Relaxed surfaces of Hf8Si8PS7 (P4mm)

Miller indices refer to the conventional cell with roughly a = 7.0 Å, c = 8.0 Å. A slab's termination, or an adsorbate's site, needn't be the most stable one. Unless it was free, the lattice is the bulk crystal's, which may come from another functional.

A (001) slab (16 Hf, 2 P, 14 S and 16 Si atoms), relaxed in r2SCAN with the first 16 atoms held:
48
Lattice="7.057 0 0 0 7.057 0 0 0 29.135" pbc="T T F"
Hf 0 0 12.741
Hf 3.528 0 12.73
Hf 0 3.528 12.73
Hf 3.528 3.528 12.718
S 1.766 1.766 13.612
S 5.291 1.766 13.612
S 1.766 5.291 13.612
S 5.291 5.291 13.612
P 0 0 15.532
S 3.528 0 15.547
S 0 3.528 15.547
S 3.528 3.528 15.523
Hf 1.751 1.751 16.42
Hf 5.306 1.751 16.42
Hf 1.751 5.306 16.42
Hf 5.306 5.306 16.42
S 3.528 3.528 7.392
P 0 0 7.511
S 3.528 0 7.456
S 0 3.528 7.456
Hf 1.752 1.752 8.401
Hf 5.305 1.752 8.401
Hf 1.752 5.305 8.401
Hf 5.305 5.305 8.401
Si 1.765 0 10.563
Si 5.292 0 10.563
Si 0 1.765 10.563
Si 3.528 1.763 10.56
Si 1.763 3.528 10.56
Si 5.294 3.528 10.56
Si 0 5.292 10.563
Si 3.528 5.294 10.56
Si 1.764 0 18.593
Si 5.293 0 18.593
Si 0 1.764 18.593
Si 3.528 1.762 18.59
Si 1.762 3.528 18.59
Si 5.295 3.528 18.59
Si 0 5.293 18.593
Si 3.528 5.295 18.59
Hf 0 0 20.725
Hf 3.528 0 20.729
Hf 0 3.528 20.729
Hf 3.528 3.528 20.725
S 1.765 1.765 21.721
S 5.292 1.765 21.721
S 1.765 5.292 21.721
S 5.292 5.292 21.721

A (221) slab (40 Hf, 5 P, 35 S and 40 Si atoms), relaxed in r2SCAN with the first 32 atoms held:
120
Lattice="9.9801 0 0 4.99 16.8033 0 0 0 25.6471" pbc="T T F"
Hf 4.99 3.375 10.964
Hf 9.98 3.363 11
Hf 7.466 11.771 10.982
Hf 12.494 11.771 10.982
Hf 2.495 7.506 12.269
Hf 7.485 7.506 12.269
Hf 4.99 15.919 12.272
Hf 9.98 15.896 12.265
S 4.99 8.348 12.533
S 9.98 8.35 12.528
S 7.488 16.751 12.531
S 12.473 16.751 12.531
Si 3.741 5.068 12.815
Si 6.239 5.068 12.815
Si 8.732 5.071 12.818
Si 11.228 5.071 12.818
Si 6.238 13.473 12.818
Si 8.731 13.468 12.818
Si 11.229 13.468 12.818
Si 13.723 13.473 12.818
S 4.99 1.771 13.098
P 9.98 1.781 13.101
S 7.485 10.196 13.105
S 12.475 10.196 13.105
Hf 4.99 11.035 13.347
Hf 2.476 2.628 13.364
Hf 7.504 2.628 13.364
Hf 9.98 11.024 13.382
Hf 4.99 6.754 14.647
Hf 9.98 6.776 14.654
Hf 7.485 15.167 14.651
Hf 12.475 15.167 14.651
S 2.483 1.356 7.62
S 7.497 1.356 7.62
S 4.99 9.759 7.592
S 9.98 9.757 7.61
Hf 9.98 0.59 7.82
Hf 4.99 0.683 7.82
Hf 7.486 9 7.825
Hf 12.474 9 7.825
Si 8.735 6.54 8.001
Si 11.225 6.54 8.001
Si 3.752 6.551 7.996
Si 6.228 6.551 7.996
Si 6.248 14.943 7.998
Si 13.713 14.943 7.998
Si 8.73 14.951 8.017
Si 11.23 14.951 8.017
S 9.98 3.246 8.246
P 4.99 3.336 8.219
S 7.494 11.672 8.251
S 12.467 11.672 8.251
Hf 2.504 4.038 8.656
Hf 7.476 4.038 8.656
Hf 4.99 12.415 8.656
Hf 9.98 12.454 8.651
Hf 4.99 8.284 9.923
Hf 9.98 8.258 9.92
Hf 7.486 16.664 9.922
Hf 12.474 16.664 9.922
S 4.99 0.722 10.245
S 9.98 0.711 10.245
S 7.488 9.119 10.246
S 12.472 9.119 10.246
Si 3.742 5.825 10.376
Si 6.238 5.825 10.376
Si 8.733 5.822 10.381
Si 11.227 5.822 10.381
Si 6.239 14.223 10.373
Si 8.73 14.22 10.384
Si 11.23 14.22 10.384
Si 13.721 14.223 10.373
S 2.495 2.547 10.72
S 7.485 2.547 10.72
P 4.99 10.943 10.724
S 9.98 10.937 10.709
S 2.498 7.595 14.92
S 7.482 7.595 14.92
S 4.99 15.995 14.92
S 9.98 15.998 14.916
Si 3.743 4.312 15.247
Si 6.237 4.312 15.247
Si 6.242 12.714 15.245
Si 13.718 12.714 15.245
Si 8.734 4.313 15.254
Si 11.226 4.313 15.254
Si 8.733 12.718 15.26
Si 11.227 12.718 15.26
S 2.498 1.027 15.394
S 7.482 1.027 15.394
S 4.99 9.415 15.388
P 9.98 9.414 15.386
Hf 4.99 1.862 15.733
Hf 9.98 1.862 15.708
Hf 7.506 10.273 15.713
Hf 12.454 10.273 15.713
Hf 2.492 6.075 16.981
Hf 7.488 6.075 16.981
Hf 4.99 14.473 16.974
Hf 9.98 14.514 16.999
S 7.473 15.256 17.343
S 12.487 15.256 17.343
S 9.98 6.84 17.398
S 4.99 6.853 17.366
Si 1.251 3.59 17.633
Si 3.753 3.599 17.616
Si 6.227 3.599 17.616
Si 8.729 3.59 17.633
Si 3.739 11.995 17.634
Si 6.241 11.995 17.634
Si 8.726 12.011 17.639
Si 11.234 12.011 17.639
Hf 2.516 1.085 17.825
Hf 7.464 1.085 17.825
Hf 4.99 9.52 17.804
Hf 9.98 9.501 17.807
S 9.98 0.329 18.046
S 7.472 8.763 18.023
S 12.488 8.763 18.023
P 4.99 0.387 18.089

A (201) slab (32 Hf, 4 P, 28 S and 32 Si atoms), relaxed in r2SCAN with the first 40 atoms held:
96
Lattice="7.057 0 0 0 17.5286 0 0 0 27.085" pbc="T T F"
Si 1.764 4.506 11.121
Si 5.293 4.506 11.121
Si 1.762 13.267 11.119
Si 5.295 13.267 11.119
Hf 1.751 1.814 11.85
Hf 5.306 1.814 11.85
Hf 1.751 10.568 11.874
Hf 5.306 10.568 11.874
Hf 0 6.496 11.996
Hf 3.528 6.485 11.991
Hf 0 15.25 11.991
Hf 3.528 15.238 11.986
Si 0 3.796 12.736
Si 3.528 3.793 12.732
Si 0 12.56 12.735
Si 3.528 12.555 12.736
S 0 0.3 13.125
S 3.528 0.278 13.116
P 0 9.051 13.12
S 3.528 9.064 13.125
S 1.766 6.582 13.963
S 5.291 6.582 13.963
S 1.766 15.348 13.96
S 5.291 15.348 13.96
Si 1.762 3.082 14.349
Si 5.295 3.082 14.349
Si 1.764 11.85 14.351
Si 5.293 11.85 14.351
Hf 1.751 0.383 15.104
Hf 5.306 0.383 15.104
Hf 1.751 9.158 15.08
Hf 5.306 9.158 15.08
Hf 0 5.065 15.221
Hf 3.528 5.054 15.216
Hf 0 13.84 15.226
Hf 3.528 13.829 15.221
Si 0 2.375 15.965
Si 3.528 2.371 15.966
Si 0 11.139 15.966
Si 3.528 11.137 15.962
S 1.785 0.712 7.449
S 5.272 0.712 7.449
S 1.762 9.483 7.469
S 5.295 9.483 7.469
Si 1.766 5.767 7.78
Si 5.291 5.767 7.78
Si 1.784 14.514 7.772
Si 5.273 14.514 7.772
Hf 1.762 3.125 8.737
Hf 5.295 3.125 8.737
Hf 0 8.004 8.685
Hf 3.528 8 8.672
Hf 1.762 11.915 8.735
Hf 5.294 11.915 8.735
Hf 0 16.825 8.656
Hf 3.528 16.755 8.678
Si 0 5.235 9.38
Si 3.528 5.228 9.387
Si 0 14.004 9.369
Si 3.528 13.987 9.388
P 0 1.707 9.922
S 3.528 1.709 9.933
S 0 10.479 9.929
S 3.528 10.468 9.927
S 1.77 7.998 10.673
S 5.286 7.998 10.673
S 1.765 16.757 10.675
S 5.292 16.757 10.675
S 3.528 7.635 16.395
S 0 7.654 16.41
P 0 16.408 16.412
S 3.528 16.424 16.413
S 1.764 5.188 17.147
S 5.293 5.188 17.147
S 1.761 13.946 17.146
S 5.296 13.946 17.146
Si 1.763 1.654 17.711
Si 5.294 1.654 17.711
Si 1.764 10.417 17.708
Si 5.293 10.417 17.708
Hf 0 12.506 18.346
Hf 3.528 12.502 18.346
Hf 3.528 3.738 18.353
Hf 0 3.763 18.355
Hf 1.738 7.585 18.441
Hf 5.319 7.585 18.441
Hf 1.744 16.39 18.401
Hf 5.313 16.39 18.401
Si 0 1.113 19.307
Si 3.528 1.113 19.297
Si 0 9.903 19.307
Si 3.528 9.901 19.316
P 0 6.069 19.641
S 3.528 6.142 19.617
S 0 14.893 19.631
S 3.528 14.865 19.606

A (211) slab (32 Hf, 4 P, 28 S and 32 Si atoms), relaxed in r2SCAN with the first 36 atoms held:
96
Lattice="10.6847 0 0 -1.3628 12.7321 0 0 0 26.7238" pbc="T T F"
Si 8.354 4.641 11.527
Hf 5.554 4.727 11.483
Si 2.33 11.005 11.524
Hf -0.47 11.079 11.461
S 1.393 0.936 11.873
S 1.123 4.064 11.907
S 6.072 7.289 11.881
S 5.784 10.432 11.91
Hf 7.65 0.266 12.319
Si 4.86 0.356 12.259
Hf 1.635 6.626 12.323
Si 9.522 6.718 12.261
Hf 3.24 2.539 12.941
Hf 7.901 8.89 12.919
Si 6.027 2.433 12.996
Si 0.003 8.799 12.996
P 3.731 5.091 13.345
S 8.402 11.45 13.35
S 9.479 1.861 13.374
S 3.455 8.23 13.377
Si 7.192 4.513 13.73
Si 1.164 10.88 13.729
Hf 9.981 4.427 13.787
Hf 3.948 10.8 13.783
Hf 0.893 0.317 14.42
Hf 5.554 6.669 14.398
Si 3.693 0.231 14.464
Si 8.354 6.595 14.461
S 1.411 2.878 14.818
S 1.123 6.022 14.847
S 6.054 9.258 14.81
S 5.784 12.386 14.844
Si 4.861 2.308 15.198
Si 9.521 8.678 15.196
Hf 7.659 2.215 15.26
Hf 1.626 8.588 15.256
S 3.484 4.351 7.478
S 8.161 10.754 7.454
Si 7.162 0.827 7.742
Si 1.116 7.146 7.767
Hf 9.934 0.397 8.214
Hf 3.899 6.732 8.212
Si 8.362 2.709 8.612
Hf 5.561 2.936 8.641
Si 2.342 9.046 8.606
Hf -0.482 9.327 8.638
S 1.076 2.125 8.812
S 5.727 8.471 8.807
S 6.132 5.387 8.908
S 0.124 11.762 8.908
Si 9.505 4.764 9.248
Hf 6.314 10.981 9.346
Si 3.47 11.111 9.256
Hf 1.622 4.649 9.37
Si 6.014 0.489 9.927
Si -0.014 6.868 9.945
Hf 3.176 0.552 10.063
Hf 7.83 6.931 10.069
S 3.719 3.11 10.408
P 8.371 9.485 10.399
S 3.424 6.233 10.525
S 8.08 12.604 10.516
Si 7.196 2.551 10.786
Si 1.178 8.92 10.778
Hf 10 2.481 10.873
Hf 3.983 8.838 10.878
Hf 3.195 4.483 15.84
Si 6.017 4.394 15.94
Si -0.009 10.764 15.949
Hf 7.865 10.858 15.856
P 9.789 0.715 16.197
S 3.776 7.077 16.212
S 9.499 3.825 16.309
S 3.477 10.187 16.312
Hf 5.382 0.025 16.663
Hf -0.643 6.395 16.657
Si 2.541 0.08 16.81
Si 7.205 6.453 16.795
Hf 0.88 2.291 17.375
Hf 5.526 8.684 17.402
Si 3.715 2.201 17.461
Si 8.388 8.569 17.47
S 7.045 1.574 17.824
S 1.063 7.928 17.78
S 1.406 4.853 17.9
S 6.097 11.213 17.887
Hf 7.658 4.012 18.082
Si 4.857 4.26 18.094
Hf 1.664 10.36 18.108
Si 9.521 10.629 18.108
Hf 9.261 0.237 18.507
Hf 3.257 6.624 18.545
Si 6.077 6.14 18.961
Si 0.051 12.515 18.99
S 9.699 2.616 19.257
P 3.663 8.999 19.276

A (110) slab (24 Hf, 3 P, 21 S and 24 Si atoms), relaxed in r2SCAN with the first 24 atoms held:
72
Lattice="8.0226 0 0 0 9.9801 0 0 0 28.7225" pbc="T T F"
Hf 2.178 0 12.49
P 4.969 0 12.49
S 3.049 2.498 12.49
Hf 5.856 2.476 12.49
Hf 2.154 4.99 12.49
S 4.959 4.99 12.49
S 3.049 7.483 12.49
Hf 5.856 7.504 12.49
Si 0.004 1.248 13.738
Si 0 3.741 13.739
Si 0 6.239 13.739
Si 0.004 8.732 13.738
S 3.049 0 14.988
Hf 5.856 0 14.966
Hf 2.166 2.495 14.985
S 4.983 2.495 14.985
S 3.049 4.99 14.983
Hf 5.856 4.99 15.004
Hf 2.166 7.485 14.985
S 4.983 7.485 14.985
Si 0 1.249 16.231
Si 0.004 3.742 16.232
Si 0.004 6.238 16.232
Si 0 8.731 16.231
S 5.024 0 7.307
P 5.094 4.99 7.274
S 2.971 2.48 7.356
S 2.971 7.5 7.356
Hf 5.697 2.518 7.726
Hf 2.388 4.99 7.74
Hf 5.697 7.462 7.726
Hf 2.308 0 7.756
Si 0.002 1.256 8.586
Si 0.015 3.744 8.588
Si 0.015 6.236 8.588
Si 0.002 8.725 8.586
S 3.075 0 10.04
Hf 5.872 0 10.001
Hf 2.146 2.495 9.997
S 4.961 2.494 10.031
S 3.078 4.99 10.047
Hf 5.876 4.99 9.963
Hf 2.146 7.485 9.997
S 4.961 7.486 10.031
Si 0.001 1.248 11.192
Si 8.02 3.742 11.187
Si 8.02 6.238 11.187
Si 0.001 8.732 11.192
Hf 2.185 0 17.507
S 4.956 0 17.453
S 3.05 2.492 17.451
Hf 5.821 2.513 17.503
Hf 2.213 4.99 17.508
P 4.972 4.99 17.451
S 3.05 7.488 17.451
Hf 5.821 7.467 17.503
Si 8.015 1.248 18.766
Si 8.019 3.741 18.76
Si 8.019 6.239 18.76
Si 8.015 8.732 18.766
Hf 5.776 0 19.875
Hf 2.22 2.499 19.871
Hf 5.774 4.99 19.872
Hf 2.22 7.481 19.871
S 3.055 0 20.05
S 4.938 2.49 20.053
S 3.071 4.99 20.057
S 4.938 7.49 20.053
Si 7.982 1.245 21.188
Si 0.03 3.734 21.175
Si 0.03 6.246 21.175
Si 7.982 8.736 21.188

A (311) slab (40 Hf, 5 P, 35 S and 40 Si atoms), relaxed in r2SCAN with the first 48 atoms held:
120
Lattice="10.6847 0 0 3.2981 17.3922 0 0 0 26.5487" pbc="T T F"
S 3.741 1.287 11.246
S 10.733 9.983 11.246
Si 7.187 0.662 11.523
Si 10.687 5.009 11.524
Hf 7.901 5.123 11.488
Si 3.498 9.357 11.524
Si 6.991 13.706 11.521
Hf 4.191 13.79 11.472
Hf 9.972 0.573 11.562
Hf 6.296 9.255 11.569
S 3.455 4.382 11.8
S 10.445 13.077 11.804
P 8.392 7.57 12.317
S 4.691 16.272 12.314
Hf 12.562 11.386 12.538
Si 8.354 2.591 12.6
Hf 5.554 2.683 12.571
Hf 3.957 6.841 12.641
Si 11.853 6.935 12.599
Si 4.664 11.283 12.599
Hf 10.948 15.537 12.641
Si 8.158 15.635 12.597
S 1.123 1.958 12.876
S 8.116 10.658 12.878
S 6.072 5.14 13.396
S 13.063 13.836 13.396
Hf 3.24 0.28 13.638
Hf 10.214 8.947 13.621
Si 6.027 0.166 13.674
Hf 1.635 4.412 13.719
Si 9.522 4.514 13.674
Si 2.33 8.863 13.671
Hf 8.609 13.123 13.712
Si 5.825 13.211 13.673
S 12.777 16.931 13.95
S 5.784 8.234 13.954
P 3.731 2.727 14.467
S 10.715 11.429 14.464
Si 7.192 2.092 14.749
Si 10.687 6.44 14.749
Hf 7.901 6.544 14.688
Si 3.497 10.792 14.747
Si 6.991 15.14 14.75
Hf 4.191 15.232 14.721
Hf 9.981 1.998 14.791
Hf 6.287 10.694 14.791
S 3.455 5.815 15.028
S 10.445 14.507 15.026
S 12.847 14.153 7.445
Si 3.553 7.938 8.228
Si 10.472 16.908 8.184
Si 6.872 12.385 8.322
Hf 4.145 12.622 8.437
S 3.503 2.99 8.518
S 10.523 11.607 8.503
Hf 13.23 16.379 8.609
Hf 6.397 7.786 8.727
S 8.326 6.143 8.986
S 4.756 14.943 9.097
Si 4.627 9.87 9.243
Si 8.13 14.191 9.326
Si 8.364 1.191 9.398
Hf 5.549 1.427 9.448
Si 1.095 5.466 9.398
Hf 12.527 10.037 9.436
Hf 11.011 13.975 9.355
S 1.085 0.572 9.496
Hf 3.894 5.295 9.533
S 8.124 9.303 9.53
S 6.111 3.771 10.158
P 2.382 12.416 10.213
Si 2.276 7.397 10.302
Si 9.31 16.153 10.275
Si 9.506 3.065 10.42
Hf 10.042 7.491 10.411
Hf 8.665 11.676 10.405
Si 5.856 11.812 10.418
Hf 1.656 2.963 10.469
Hf 6.476 16.231 10.488
S 5.736 6.767 10.804
S 12.732 15.454 10.788
S 1.434 0.326 15.507
S 8.445 9.014 15.494
Hf 12.533 12.821 15.733
Hf 4.026 8.3 15.805
Si 4.644 12.721 15.837
Si 8.33 4.008 15.851
Hf 5.492 4.168 15.882
Si 11.888 8.332 15.924
Hf 10.943 16.937 15.916
Si 8.146 17.093 15.923
S 1.111 3.363 16.04
S 8.129 12.108 16.111
P 13.088 15.324 16.524
S 6.057 6.631 16.737
Hf 1.661 5.734 16.828
Si 6.025 1.65 16.924
Hf 3.181 1.811 16.881
Hf 10.199 10.373 16.899
Hf 8.731 14.591 16.945
Si 9.565 5.921 17.045
Si 2.366 10.279 16.97
Si 5.867 14.662 17.044
S 9.468 0.867 17.15
S 5.73 9.641 17.172
Hf 7.901 8.213 17.727
Hf 10.039 3.17 17.841
S 3.636 4.207 17.787
S 10.741 12.728 17.795
Hf 4.244 16.778 17.785
Si 7.338 3.399 17.94
Hf 6.302 11.999 17.916
Si 3.486 12.217 17.937
Si 10.817 7.758 18.023
Si 7.018 16.582 18.004
S 10.449 15.92 18.372
Hf 12.409 14.314 18.593
P 8.299 10.425 18.824
S 1.286 1.703 18.854
Si 4.588 14.01 19.117

A (311) slab (40 Hf, 5 P, 35 S and 40 Si atoms), relaxed in r2SCAN with the first 56 atoms held:
120
Lattice="10.6847 0 0 3.2981 17.3922 0 0 0 27.338" pbc="T T F"
Si 9.521 3.086 11.521
Si 2.33 7.434 11.523
Hf 10.214 7.526 11.494
Si 5.829 11.778 11.523
Si 9.325 16.126 11.523
Hf 6.539 16.229 11.462
Hf 1.626 2.987 11.565
Hf 8.618 11.684 11.565
S 5.784 6.801 11.8
S 12.777 15.501 11.802
S 3.741 1.287 12.319
S 10.733 9.983 12.319
Hf 4.191 13.79 12.545
Hf 9.972 0.573 12.636
Si 7.187 0.662 12.597
Si 10.687 5.009 12.597
Hf 7.901 5.123 12.561
Hf 6.296 9.255 12.643
Si 3.498 9.357 12.598
Si 6.991 13.706 12.595
S 3.455 4.382 12.874
S 10.445 13.077 12.878
P 8.392 7.57 13.391
S 4.691 16.272 13.388
Hf 5.554 2.683 13.644
Hf 12.562 11.386 13.612
Si 8.354 2.591 13.673
Hf 3.957 6.841 13.715
Si 11.853 6.935 13.673
Si 4.664 11.283 13.673
Hf 10.948 15.537 13.715
Si 8.158 15.635 13.671
S 1.123 1.958 13.95
S 8.116 10.658 13.952
S 6.072 5.14 14.469
S 13.063 13.836 14.469
Si 6.027 0.166 14.747
Hf 3.24 0.28 14.711
Si 9.522 4.514 14.748
Si 2.33 8.863 14.745
Hf 10.214 8.947 14.695
Si 5.825 13.211 14.747
Hf 1.635 4.412 14.793
Hf 8.609 13.123 14.786
S 5.784 8.234 15.028
S 12.777 16.931 15.024
P 3.731 2.727 15.541
S 10.715 11.429 15.538
Si 7.192 2.092 15.822
Si 10.687 6.44 15.823
Hf 7.901 6.544 15.762
Si 3.497 10.792 15.821
Si 6.991 15.14 15.823
Hf 4.191 15.232 15.794
Hf 9.981 1.998 15.865
Hf 6.287 10.694 15.865
S 4.321 16.52 7.424
Si 9.48 1.892 8.23
S 5.839 5.422 8.527
S 12.832 14.051 8.516
Hf 6.214 15.104 8.474
Hf 1.604 1.323 8.595
P 7.205 17.244 9.006
Si 3.38 7.989 9.347
Si 6.836 12.468 9.293
Si 10.711 3.583 9.392
Hf 13.247 16.462 9.39
Si 10.449 16.657 9.359
S 3.413 2.958 9.502
Hf 7.897 3.832 9.454
Hf 4.099 12.579 9.528
Hf 6.27 7.651 9.622
S 10.476 11.612 9.628
S 8.502 6.19 10.11
Si 8.317 1.16 10.327
Si 4.614 9.863 10.279
S 4.62 14.937 10.285
Si 1.161 5.511 10.356
Hf 11.035 13.994 10.427
Si 8.139 14.184 10.358
Hf 5.5 1.233 10.472
Hf 3.948 5.389 10.454
Hf 12.514 10.054 10.525
S 8.079 9.225 10.588
S 1.074 0.501 10.792
S 6.05 3.717 11.225
P 2.362 12.422 11.316
S 3.453 5.79 16.043
S 10.461 14.497 16.104
S 1.455 0.327 16.55
S 8.396 8.996 16.689
Hf 4.006 8.172 16.821
Si 8.346 4.04 16.94
Hf 12.528 12.848 16.925
Hf 11.033 16.947 16.865
Hf 5.486 4.228 16.983
Si 11.91 8.368 16.973
Si 4.678 12.709 16.98
S 1.144 3.342 17.101
Si 8.191 17.037 17.063
S 8.031 12.008 17.206
S 5.975 6.703 17.724
Hf 10.237 10.425 17.781
Hf 3.214 1.807 17.95
Hf 1.699 5.751 17.879
Hf 8.636 14.369 17.892
Si 5.837 14.62 17.93
P 13.08 15.24 17.9
Si 6.069 1.638 18.012
Si 2.499 10.244 17.954
Si 9.668 5.927 18.079
S 9.448 0.885 18.216
S 10.647 12.728 18.812
Hf 4.227 16.84 18.751
Hf 10.067 3.2 18.89
S 3.652 4.175 18.85
Si 7.348 3.445 19.026
Si 10.92 7.779 19.079
Si 7.033 16.307 19.141
S 1.32 1.702 19.896
